Relaxed structures from a DFT study of Y on Al's site in Al7BN8 (Cm)

They can include metastable forms and reference structures, such as a clean host or a free molecule. Learned potentials proposed many of the starting structures, and made any amorphous part.

A periodic cell (Al104B15N120Y, charge +2), relaxed in r2SCAN:
240
Lattice="9.7746 -9.1373 5.2844 -9.7746 -9.1373 -5.2844 4.8652 -9.1373 -10.5552" pbc="T T T"
Al -5.015 -16.603 -13.183
Al 0.043 -22.869 -13.141
N -1.804 -19.718 -12.99
N -2.889 -17.413 -12.551
N 0.807 -21.349 -12.284
N 0.654 -18.267 -12.255
N -4.38 -15.153 -12.235
N 0.946 -15.119 -12.186
Al -2.598 -15.429 -12.137
B -2.146 -18.566 -12.032
N 2.967 -21.336 -10.677
N -1.989 -12.139 -10.705
N 3.084 -24.343 -10.552
Al 4.86 -21.337 -10.556
N -1.828 -18.412 -10.563
N 2.972 -15.125 -10.634
Al -0.063 -12.177 -10.583
Al 0.115 -21.339 -10.528
Al 0.064 -18.301 -10.507
N 3.113 -18.276 -10.528
N -1.792 -15.264 -10.517
Al -4.997 -15.215 -10.52
Al 0.073 -15.226 -10.503
Al 4.874 -15.204 -10.548
N 3.078 -12.143 -10.527
N 0.566 -10.69 -9.665
N 5.351 -25.876 -9.629
Al 2.458 -22.872 -9.644
N 5.488 -22.82 -9.623
N 0.627 -19.806 -9.615
Al 2.496 -19.791 -9.626
N 5.448 -19.826 -9.627
Al -2.417 -16.766 -9.611
N 0.598 -16.765 -9.632
Al 2.477 -16.768 -9.648
N -4.294 -16.715 -9.63
N 5.446 -16.716 -9.638
Al -2.464 -13.75 -9.645
N -4.331 -13.725 -9.626
N 0.549 -13.661 -9.635
N 5.469 -13.706 -9.634
Al 2.441 -13.589 -9.573
Al 2.444 -10.649 -9.647
N 5.496 -10.608 -9.63
N 8.079 -23.703 -8.173
Al 4.923 -22.794 -7.859
Al 4.889 -19.729 -7.865
Al 4.913 -16.73 -7.857
Al 9.807 -16.745 -7.86
Al 0.021 -13.708 -7.852
Al 4.935 -13.663 -7.854
Al -4.868 -10.676 -7.859
Al 0.043 -10.655 -7.881
Al 4.916 -10.635 -7.882
N 3.004 -22.932 -7.803
Al 0.051 -19.813 -7.844
Al 9.785 -19.823 -7.845
N 3.002 -19.664 -7.787
N 3.004 -16.857 -7.814
Al 0.047 -16.741 -7.847
N -1.872 -16.648 -7.795
N 7.888 -16.61 -7.81
N -1.89 -13.837 -7.821
N 7.896 -13.843 -7.8
Al -4.867 -13.7 -7.843
N 3.016 -13.548 -7.779
N -6.775 -10.816 -7.826
N 3.014 -10.748 -7.808
N -1.869 -10.562 -7.83
N 2.903 -7.436 -7.798
N 7.836 -19.911 -7.726
B -2.44 -9.177 -7.052
N -4.063 -9.147 -7.055
N 10.308 -21.395 -7.04
N 0.622 -21.319 -6.978
Al 2.454 -21.313 -6.977
N 5.687 -21.236 -6.97
N 0.787 -18.272 -7.014
B 2.413 -18.271 -6.99
N 10.537 -18.289 -7.017
N 5.501 -18.241 -6.996
Al 7.331 -18.189 -6.962
N -4.101 -15.235 -7.017
B -2.471 -15.241 -6.994
N 0.625 -15.219 -7.006
Al 2.465 -15.215 -6.989
N 5.678 -15.203 -7.023
B 7.308 -15.216 -7
N 10.393 -15.241 -6.997
B -7.347 -12.185 -7.006
N -4.265 -12.184 -6.998
Al -2.425 -12.195 -6.999
N 0.797 -12.174 -7.028
B 2.428 -12.164 -6.986
N 5.534 -12.131 -7.003
N 0.627 -9.145 -7.022
Al 2.456 -9.115 -6.984
N 5.477 -8.97 -7.012
Al 7.372 -12.243 -6.944
B 7.144 -20.892 -6.761
N -1.915 -9.218 -5.513
N 2.939 -18.275 -5.419
N 12.705 -18.264 -5.406
N -1.938 -15.242 -5.417
N 7.839 -15.23 -5.41
N -6.799 -12.217 -5.391
N 2.956 -12.16 -5.423
N 2.895 -6.088 -5.372
Al 0.086 -18.274 -5.255
Al 4.832 -18.257 -5.279
N 7.979 -18.266 -5.253
Al 9.858 -18.266 -5.26
Al 14.612 -18.242 -5.269
Al -0.037 -15.232 -5.286
N 3.109 -15.224 -5.276
Al 4.984 -15.218 -5.265
Al 9.738 -15.228 -5.281
Al -4.901 -12.194 -5.276
N -1.77 -12.217 -5.285
Al 0.1 -12.196 -5.276
Al 4.855 -12.165 -5.287
N -6.544 -9.295 -5.338
Al -4.702 -9.19 -5.296
Al -0.017 -9.166 -5.311
Al 0.112 -6.087 -5.261
N 3.077 -21.326 -5.249
Al 4.931 -21.314 -5.211
N 8.009 -12.212 -5.231
N 3.076 -9.133 -5.247
Al 4.929 -9.107 -5.197
Al -2.334 -7.678 -4.578
N 0.571 -19.816 -4.351
Al 2.447 -19.824 -4.37
N 5.448 -19.759 -4.356
Al -2.424 -16.789 -4.371
N 5.479 -16.769 -4.38
Al 7.354 -16.768 -4.367
N 0.578 -16.726 -4.372
Al 2.46 -16.718 -4.391
N 10.346 -16.725 -4.37
Al 12.223 -16.699 -4.389
N -4.296 -13.696 -4.364
Al -2.413 -13.695 -4.379
N 0.589 -13.733 -4.382
Al 2.468 -13.723 -4.407
N 5.484 -13.663 -4.385
Al 7.358 -13.697 -4.359
Al -7.271 -10.675 -4.387
Al -2.369 -10.735 -4.381
N 0.576 -10.651 -4.366
N 5.477 -10.667 -4.356
Al 2.456 -10.637 -4.36
N 0.556 -7.657 -4.381
N -4.295 -7.581 -4.375
Al 2.425 -7.65 -4.352
Al 7.321 -19.718 -4.33
N 10.356 -13.742 -4.346
Al 7.359 -10.777 -4.282
N -4.243 -10.709 -4.344
N 0.543 -4.537 -4.335
Al 2.428 -4.531 -4.348
Y -7.033 -7.593 -4.11
N -1.923 -7.889 -2.764
Al -4.87 -4.707 -2.659
Al 0.054 -16.764 -2.588
Al 9.828 -16.757 -2.59
N 3.028 -16.66 -2.581
Al 4.937 -16.748 -2.606
N 3.031 -13.791 -2.609
Al 0.062 -13.71 -2.601
Al 4.937 -13.712 -2.612
Al 9.812 -13.681 -2.575
Al -4.746 -10.676 -2.573
Al 0.08 -10.717 -2.582
Al 4.924 -10.653 -2.569
Al -0.028 -7.67 -2.619
Al -3.833 -7.557 -2.572
Al 4.922 -7.63 -2.563
N -1.875 -16.892 -2.527
N 7.917 -16.881 -2.538
N -1.858 -13.62 -2.538
N 7.904 -13.571 -2.519
N -1.839 -10.928 -2.526
N 7.905 -10.805 -2.478
N 3.008 -10.541 -2.51
N 3.003 -7.759 -2.519
Al 0.071 -4.572 -2.547
N 2.986 -4.462 -2.511
N -1.854 -4.643 -2.434
N 0.801 -15.228 -1.771
B 2.465 -15.208 -1.794
N 5.556 -15.231 -1.774
N 0.643 -18.271 -1.71
Al 2.49 -18.288 -1.723
Al -2.406 -15.244 -1.717
Al 7.385 -15.222 -1.735
N 10.543 -15.208 -1.732
B 12.148 -15.215 -1.717
B -2.415 -12.252 -1.74
N 0.663 -12.213 -1.709
Al 2.502 -12.209 -1.694
N 5.681 -12.185 -1.735
B 7.315 -12.188 -1.7
Al -2.326 -9.357 -1.69
N 0.786 -9.161 -1.746
B 2.419 -9.157 -1.725
N 5.511 -9.143 -1.707
Al 7.354 -9.149 -1.683
N 0.581 -6.145 -1.739
Al 2.442 -6.122 -1.71
Al -2.462 -2.974 -1.691
N 0.8 -3.04 -1.719
B -2.482 -5.616 -1.432
N 3.021 -15.141 -0.375
Al 4.905 -15.182 -0.07
N 7.84 -12.183 -0.098
N 2.938 -9.155 -0.103
Al 0.096 -15.214 -0.014
N 8.011 -15.229 0.008
Al 5.008 -12.192 0.03
Al 9.729 -12.172 0.016
Al 0.132 -9.137 0.018
Al 4.842 -9.143 0.008
N 7.985 -9.146 0.035
N 3.096 -6.107 0.011
Al 4.979 -6.101 0.023
Al 0.105 -3.02 0.029
N 3.124 -12.208 0.073
Al 2.499 -13.796 0.819
N 5.544 -13.734 0.896
Al 7.391 -13.741 0.922
Al 2.454 -10.716 0.925
N 5.449 -10.636 0.937
Al 7.341 -10.627 0.923
Al 2.468 -7.588 0.91
N 5.467 -7.646 0.918
Al 2.484 -4.613 0.91
Al 9.82 -10.642 2.714
N 7.888 -10.525 2.764
B 7.317 -9.127 3.555

A periodic cell (Al104B15N120Y, charge -2), relaxed in r2SCAN:
240
Lattice="9.7746 -9.1373 5.2844 -9.7746 -9.1373 -5.2844 4.8652 -9.1373 -10.5552" pbc="T T T"
N -1.707 -20.127 -13.349
Al -0.047 -13.759 -13.163
Al 0.046 -22.856 -13.138
Al -4.889 -16.701 -13.102
Al 0.015 -16.712 -13.069
N -1.831 -17.033 -12.674
Al -2.301 -15.134 -12.371
N 0.852 -21.351 -12.284
N 0.626 -18.313 -12.293
N -4.199 -15.212 -12.287
N 0.857 -15.218 -12.253
B -2.567 -17.969 -11.9
N 2.987 -21.319 -10.671
N 2.987 -15.226 -10.661
N 3.093 -24.336 -10.558
Al -0.044 -18.277 -10.578
Al -4.873 -15.209 -10.574
Al -0.024 -12.173 -10.567
N -1.921 -12.114 -10.62
Al 0.113 -21.32 -10.549
N -1.971 -18.285 -10.511
N 3.116 -18.271 -10.544
N -1.765 -15.179 -10.536
Al 0.106 -15.21 -10.53
N 3.129 -12.182 -10.542
Al 2.477 -19.764 -9.66
Al 2.472 -16.782 -9.66
Al -2.399 -13.693 -9.655
N 5.242 -25.919 -9.622
Al 2.482 -22.866 -9.644
N 5.508 -22.828 -9.629
N 0.59 -19.769 -9.646
N 5.481 -19.816 -9.63
N 0.586 -16.778 -9.648
N -4.29 -16.704 -9.62
N 5.486 -16.731 -9.636
Al -2.405 -16.646 -9.596
N -4.28 -13.711 -9.646
N 0.611 -13.666 -9.633
Al 2.489 -13.668 -9.649
N 5.497 -13.728 -9.635
N 0.615 -10.681 -9.637
Al 2.491 -10.694 -9.647
N 5.515 -10.632 -9.648
Al 4.983 -22.829 -7.853
Al 0.061 -19.812 -7.867
Al 4.932 -19.76 -7.855
Al 9.818 -19.821 -7.85
Al 4.937 -16.755 -7.861
Al 9.828 -16.75 -7.855
Al 0.065 -16.734 -7.865
Al -4.821 -13.694 -7.873
Al 0.066 -13.703 -7.863
Al 4.956 -13.691 -7.858
N -6.741 -10.837 -7.876
Al -4.829 -10.667 -7.866
Al 0.071 -10.64 -7.866
N 3.039 -22.969 -7.805
N 7.909 -19.837 -7.786
N 3.014 -19.662 -7.816
N 3.018 -16.874 -7.819
N -1.853 -16.605 -7.774
N 7.914 -16.637 -7.799
N 7.905 -13.941 -7.784
N -1.851 -13.819 -7.798
N 3.039 -13.57 -7.808
N 3.073 -10.761 -7.806
Al 5.025 -10.653 -7.848
N -1.837 -10.519 -7.791
N 2.993 -7.475 -7.765
N 7.851 -22.461 -7.67
N 0.655 -21.318 -7.002
Al 2.499 -21.323 -7.002
N 5.659 -21.261 -6.993
N 10.402 -21.347 -7.002
B 7.321 -21.227 -6.964
N 0.802 -18.273 -7.027
B 2.439 -18.277 -7.015
N 5.526 -18.252 -6.988
N 10.58 -18.281 -7.016
Al 7.37 -18.244 -6.964
N -4.067 -15.22 -7.014
B -2.433 -15.216 -6.987
N 0.653 -15.22 -7.005
Al 2.495 -15.223 -7.002
N 5.692 -15.233 -7.018
B 7.347 -15.247 -7.02
N 10.418 -15.238 -6.999
Al 7.401 -12.276 -7.013
B -7.308 -12.235 -7.043
N -4.227 -12.182 -7.014
Al -2.389 -12.171 -6.989
N 0.832 -12.168 -7.027
B 2.467 -12.167 -7.007
N 5.55 -12.187 -6.986
N -4.025 -9.133 -7.049
B -2.419 -9.129 -7.013
N 0.657 -9.136 -6.99
Al 2.494 -9.139 -6.971
N 5.691 -9.093 -6.918
N -6.785 -12.286 -5.518
N 2.967 -18.279 -5.433
N 12.721 -18.296 -5.42
N -1.911 -15.223 -5.396
N 7.874 -15.235 -5.389
N 2.978 -12.168 -5.424
N -6.512 -9.371 -5.416
N -1.897 -9.119 -5.398
N 2.988 -6.093 -5.407
N 3.121 -21.328 -5.277
Al 4.997 -21.296 -5.251
Al 0.116 -18.274 -5.269
Al 4.87 -18.26 -5.275
Al 9.907 -18.267 -5.251
Al -0.012 -15.225 -5.288
N 3.133 -15.229 -5.282
Al 5.012 -15.229 -5.262
Al 9.777 -15.234 -5.273
Al -4.887 -12.185 -5.292
N -1.728 -12.191 -5.273
Al 0.137 -12.179 -5.273
Al 4.878 -12.191 -5.279
N 8.007 -12.19 -5.257
Al -4.691 -9.202 -5.295
Al -0.005 -9.124 -5.274
Al 0.101 -6.094 -5.254
N 8.024 -18.251 -5.24
N 3.109 -9.137 -5.234
Al 4.967 -9.134 -5.185
Al -7.227 -10.771 -4.468
N 0.604 -19.821 -4.374
Al 2.484 -19.838 -4.401
N 5.487 -19.749 -4.353
Al -2.391 -16.784 -4.367
N 5.504 -16.767 -4.36
Al 7.383 -16.768 -4.354
N 0.606 -16.726 -4.38
Al 2.491 -16.728 -4.398
N 10.414 -16.725 -4.353
Al 12.318 -16.716 -4.369
N -4.279 -13.685 -4.363
Al -2.395 -13.664 -4.371
N 0.614 -13.727 -4.382
Al 2.49 -13.725 -4.417
N 5.503 -13.684 -4.36
Al 7.384 -13.687 -4.364
N 10.373 -13.726 -4.35
N -4.171 -10.72 -4.398
Al -2.336 -10.696 -4.374
N 0.607 -10.633 -4.357
Al 2.486 -10.635 -4.351
N -4.355 -7.623 -4.352
Al -2.447 -7.585 -4.356
N 0.614 -7.631 -4.353
Al 2.489 -7.633 -4.36
N 0.607 -4.547 -4.367
Al 2.49 -4.546 -4.391
Al 7.37 -19.727 -4.339
N 5.463 -10.701 -4.332
Al 7.342 -10.738 -4.318
Y -7.182 -7.63 -4.268
Al 0.083 -16.763 -2.593
Al 9.862 -16.757 -2.58
N 3.047 -16.679 -2.595
Al 4.952 -16.738 -2.578
N 3.036 -13.779 -2.62
Al 0.073 -13.687 -2.6
Al 4.952 -13.724 -2.58
Al 9.835 -13.693 -2.575
Al -4.783 -10.719 -2.642
Al 0.082 -10.677 -2.569
Al 4.94 -10.658 -2.553
Al 0.06 -7.607 -2.579
Al 4.949 -7.616 -2.562
Al 0.072 -4.587 -2.585
N 3.037 -4.486 -2.565
N -1.84 -16.882 -2.53
N 7.946 -16.864 -2.517
N -1.835 -13.582 -2.538
N 7.921 -13.582 -2.511
N -1.822 -10.79 -2.521
N 7.916 -10.799 -2.497
N 3.029 -10.538 -2.506
N 3.039 -7.747 -2.519
N -1.853 -7.499 -2.525
N -1.829 -4.698 -2.518
Al 2.521 -18.325 -1.774
N 0.799 -15.217 -1.774
B 2.459 -15.139 -1.783
N 0.819 -3.059 -1.755
N 0.67 -18.28 -1.726
Al -2.384 -15.227 -1.724
N 5.544 -15.231 -1.704
Al 7.377 -15.23 -1.691
N 10.581 -15.219 -1.721
B 12.215 -15.229 -1.705
B -2.416 -12.2 -1.714
N 0.666 -12.19 -1.713
Al 2.507 -12.202 -1.68
N 5.703 -12.187 -1.726
B 7.336 -12.188 -1.7
Al -2.402 -9.151 -1.715
N 0.823 -9.136 -1.736
B 2.454 -9.144 -1.712
N 5.54 -9.135 -1.712
Al 7.381 -9.136 -1.7
B -2.425 -6.082 -1.704
N 0.66 -6.098 -1.716
Al 2.5 -6.104 -1.708
Al -2.401 -3.061 -1.712
N 2.998 -15.071 -0.387
N 7.875 -12.184 -0.115
N 2.982 -9.145 -0.122
Al 0.103 -15.203 0.001
Al 4.837 -15.182 0.035
N 8 -15.236 0.042
Al 0.028 -12.194 0.015
Al 5.005 -12.179 0.035
Al 9.767 -12.185 -0.002
Al 0.128 -9.139 0.019
Al 4.879 -9.139 0.008
N 8.016 -9.138 0.024
Al 0.011 -6.09 0.006
N 3.139 -6.118 0.017
Al 5.012 -6.094 0.025
Al 0.14 -3.049 0.011
N 3.136 -12.189 0.052
N 5.527 -13.697 0.925
Al 7.38 -13.733 0.93
Al 2.499 -10.7 0.933
N 5.503 -10.628 0.924
Al 7.38 -10.633 0.916
Al 2.5 -7.6 0.915
N 5.503 -7.641 0.92
Al 2.517 -4.621 0.91
Al 2.577 -13.757 0.994
Al 9.848 -10.658 2.694
N 7.93 -10.547 2.754
B 7.338 -9.151 3.559
Al 9.744 -9.16 5.264

A periodic cell (Al104B15N120Y, charge -1, atomic moments summing to 0.5 μB), relaxed in r2SCAN:
240
Lattice="9.7746 -9.1373 5.2844 -9.7746 -9.1373 -5.2844 4.8652 -9.1373 -10.5552" pbc="T T T"
Al 0.051 -22.856 -13.139
Al 0.06 -19.796 -13.138
N -1.844 -19.726 -13.097
Al -4.889 -16.734 -13.103
Al 0.052 -16.746 -13.071
Al 0.008 -13.718 -13.147
N -1.799 -16.984 -12.732
N 0.811 -21.33 -12.287
N 0.659 -18.295 -12.259
N -4.219 -15.229 -12.284
Al -2.35 -15.202 -12.269
N 0.827 -15.214 -12.268
B -2.428 -18.248 -12.145
N 2.972 -21.319 -10.676
N 2.971 -15.229 -10.671
N -1.926 -12.155 -10.65
N 3.076 -24.336 -10.555
N -1.932 -18.329 -10.569
Al -4.888 -15.225 -10.566
Al 4.864 -15.232 -10.553
Al -0.03 -12.18 -10.562
Al 0.109 -21.321 -10.535
Al -0.03 -18.286 -10.549
N 3.124 -18.273 -10.533
N -1.767 -15.198 -10.503
Al 0.105 -15.222 -10.523
N 3.122 -12.184 -10.539
Al 2.475 -16.785 -9.65
Al 2.471 -10.699 -9.651
N 5.234 -25.913 -9.63
Al 2.468 -22.865 -9.643
N 5.497 -22.824 -9.636
N 0.604 -19.78 -9.631
Al 2.483 -19.766 -9.648
N 5.48 -19.82 -9.632
N 0.594 -16.779 -9.638
N -4.284 -16.723 -9.637
Al -2.4 -16.712 -9.637
N 5.483 -16.727 -9.635
N -4.289 -13.723 -9.64
Al -2.409 -13.714 -9.634
N 0.603 -13.672 -9.634
Al 2.481 -13.672 -9.648
N 5.482 -13.735 -9.636
N 0.596 -10.686 -9.639
N 5.495 -10.634 -9.642
Al 4.962 -22.851 -7.858
Al 0.062 -19.815 -7.857
Al 4.941 -19.778 -7.854
Al 9.819 -19.812 -7.854
Al 4.941 -16.76 -7.858
Al 0.058 -16.74 -7.86
Al 9.823 -16.744 -7.857
Al -4.826 -13.695 -7.864
Al 0.059 -13.711 -7.861
Al 4.945 -13.692 -7.859
N -6.745 -10.832 -7.856
Al -4.831 -10.673 -7.869
Al 4.962 -10.662 -7.856
Al 0.06 -10.646 -7.864
N 3.032 -22.973 -7.805
N 7.907 -19.881 -7.793
N 3.024 -19.671 -7.805
N 3.024 -16.877 -7.809
N -1.858 -16.622 -7.79
N 7.908 -16.621 -7.799
N -1.858 -13.822 -7.791
N 7.909 -13.846 -7.797
N 3.029 -13.577 -7.807
N 3.033 -10.775 -7.811
N -1.851 -10.529 -7.801
N 2.986 -7.48 -7.766
N 7.881 -22.591 -7.728
N 0.653 -21.323 -6.994
Al 2.495 -21.328 -6.993
N 5.678 -21.299 -7.006
B 7.323 -21.29 -6.981
N 10.407 -21.33 -6.995
N 0.807 -18.276 -7.02
B 2.442 -18.279 -7.006
N 5.529 -18.265 -6.992
Al 7.372 -18.258 -6.973
N 10.572 -18.276 -7.018
N -4.072 -15.227 -7.019
B -2.439 -15.227 -6.996
N 0.647 -15.226 -7.002
Al 2.488 -15.229 -6.998
N 5.696 -15.227 -7.018
B 7.332 -15.23 -7.002
N 10.408 -15.233 -6.998
B -7.321 -12.21 -7.024
N -4.237 -12.181 -7.001
Al -2.395 -12.174 -6.984
N 0.815 -12.176 -7.024
B 2.447 -12.172 -7.008
N 5.534 -12.183 -6.995
Al 7.378 -12.195 -6.981
N -4.041 -9.139 -7.046
B -2.432 -9.137 -7.017
N 0.642 -9.141 -6.988
Al 2.48 -9.142 -6.972
N 5.686 -9.135 -6.986
N 2.968 -18.28 -5.418
N 12.708 -18.297 -5.417
N -1.914 -15.229 -5.399
N 7.865 -15.232 -5.399
N -6.791 -12.244 -5.424
N 2.97 -12.171 -5.425
N -6.532 -9.355 -5.396
N -1.923 -9.131 -5.393
N 2.978 -6.093 -5.399
N 3.124 -21.331 -5.27
Al 5 -21.313 -5.256
Al 0.118 -18.275 -5.262
Al 4.87 -18.269 -5.278
Al 9.899 -18.269 -5.253
Al 14.595 -18.296 -5.289
Al -0.016 -15.228 -5.285
N 3.127 -15.229 -5.277
Al 5.006 -15.229 -5.262
Al 9.768 -15.234 -5.273
Al -4.893 -12.192 -5.283
N -1.75 -12.183 -5.263
Al 0.122 -12.177 -5.269
Al 4.871 -12.187 -5.282
Al -4.705 -9.195 -5.292
Al -0.022 -9.132 -5.274
Al 0.104 -6.095 -5.253
N 8.018 -18.264 -5.249
N 8.007 -12.194 -5.248
N 3.122 -9.138 -5.249
Al 5 -9.142 -5.238
N 0.603 -19.823 -4.366
Al 2.483 -19.841 -4.393
N 5.486 -19.764 -4.359
Al 7.369 -19.749 -4.357
Al -2.394 -16.786 -4.367
N 5.498 -16.773 -4.365
Al 7.378 -16.777 -4.362
N 0.606 -16.725 -4.37
Al 2.489 -16.724 -4.385
N 10.399 -16.726 -4.353
Al 12.302 -16.717 -4.364
N -4.275 -13.689 -4.363
Al -2.395 -13.671 -4.374
N 0.601 -13.727 -4.378
Al 2.48 -13.724 -4.416
N 5.498 -13.683 -4.367
Al 7.376 -13.686 -4.364
Al -7.256 -10.703 -4.392
N -4.237 -10.718 -4.351
Al -2.374 -10.701 -4.357
N 0.604 -10.633 -4.359
Al 2.486 -10.628 -4.364
N -4.357 -7.606 -4.359
Al -2.443 -7.584 -4.362
N 0.607 -7.638 -4.357
Al 2.488 -7.644 -4.366
N 0.604 -4.548 -4.359
Al 2.488 -4.543 -4.375
N 10.365 -13.729 -4.348
N 5.473 -10.699 -4.343
Al 7.355 -10.731 -4.32
Y -7.197 -7.609 -4.305
Al 0.08 -16.757 -2.586
Al 9.853 -16.761 -2.579
N 3.044 -16.659 -2.567
Al 4.951 -16.741 -2.585
N 3.032 -13.776 -2.614
Al 0.065 -13.683 -2.596
Al 4.95 -13.716 -2.591
Al 9.832 -13.694 -2.571
Al 0.078 -10.673 -2.575
Al 4.941 -10.652 -2.568
Al 0.06 -7.604 -2.583
Al 4.954 -7.624 -2.578
Al 0.07 -4.584 -2.579
N -1.845 -16.877 -2.526
N 7.935 -16.874 -2.521
N -1.85 -13.575 -2.533
N 7.92 -13.583 -2.514
N -1.832 -10.789 -2.518
N 7.917 -10.802 -2.494
N 3.027 -10.526 -2.518
N 3.037 -7.741 -2.523
N -1.859 -7.493 -2.528
N -1.839 -4.695 -2.519
N 3.032 -4.463 -2.533
Al 2.511 -18.32 -1.763
N 0.804 -15.209 -1.759
B 2.464 -15.126 -1.771
N 0.663 -18.275 -1.721
Al -2.394 -15.224 -1.723
N 5.551 -15.228 -1.728
Al 7.384 -15.232 -1.701
N 10.575 -15.223 -1.721
B 12.207 -15.236 -1.705
B -2.427 -12.187 -1.718
N 0.661 -12.184 -1.716
Al 2.502 -12.181 -1.701
N 5.701 -12.185 -1.732
B 7.335 -12.186 -1.705
Al -2.378 -9.146 -1.702
N 0.818 -9.133 -1.737
B 2.452 -9.136 -1.721
N 5.539 -9.138 -1.714
Al 7.38 -9.139 -1.698
B -2.431 -6.08 -1.709
N 0.655 -6.097 -1.715
Al 2.497 -6.101 -1.705
Al -2.394 -3.051 -1.709
N 0.82 -3.052 -1.743
N 3.025 -15.029 -0.354
N 7.868 -12.186 -0.113
N 2.979 -9.133 -0.122
Al 0.076 -15.202 0
Al 4.874 -15.175 -0.006
N 7.998 -15.236 0.037
Al 0.011 -12.187 0.005
N 3.136 -12.155 0.03
Al 5.008 -12.172 0.026
Al 9.763 -12.186 0.004
Al 0.133 -9.138 0.022
Al 4.878 -9.137 0.004
N 8.017 -9.138 0.027
N 3.137 -6.108 0.019
Al 5.013 -6.096 0.022
Al 0.134 -3.049 0.017
Al 2.54 -13.681 0.933
N 5.515 -13.703 0.928
Al 7.38 -13.732 0.925
Al 2.496 -10.681 0.923
N 5.502 -10.627 0.924
Al 7.38 -10.631 0.916
Al 2.497 -7.589 0.914
N 5.499 -7.641 0.921
Al 2.498 -4.624 0.912
Al 9.845 -10.652 2.699
N 7.927 -10.542 2.756
B 7.332 -9.146 3.561
